Relaxed surfaces of HoBiSe3 (Pnma)

Miller indices refer to the conventional cell with roughly a = 11.4 Å, b = 4.1 Å, c = 11.3 Å. A slab's termination, or an adsorbate's site, needn't be the most stable one. Unless it was free, the lattice is the bulk crystal's, which may come from another functional.

A (001) slab (4 Bi, 4 Ho and 12 Se atoms), relaxed in r2SCAN+rVV10:
20
Lattice="3.9446 0 0 0 11.4594 0 0 0 25.6533" pbc="T T F"
Se 2.958 2.685 7.63
Bi 2.958 5.412 8.339
Se 0.986 10.847 8.382
Se 0.986 7.237 9.356
Ho 0.986 1.878 9.452
Ho 2.958 9.609 9.907
Se 2.958 4.207 10.727
Se 2.958 0.679 11.287
Se 0.986 9.04 11.976
Bi 0.986 5.725 12.334
Bi 0.986 11.455 13.319
Se 0.986 3.311 13.677
Se 2.958 6.409 14.366
Se 2.958 9.937 14.926
Ho 2.958 3.879 15.747
Ho 0.986 7.608 16.201
Se 0.986 1.507 16.297
Se 0.986 5.117 17.271
Bi 2.958 11.142 17.314
Se 2.958 8.414 18.024
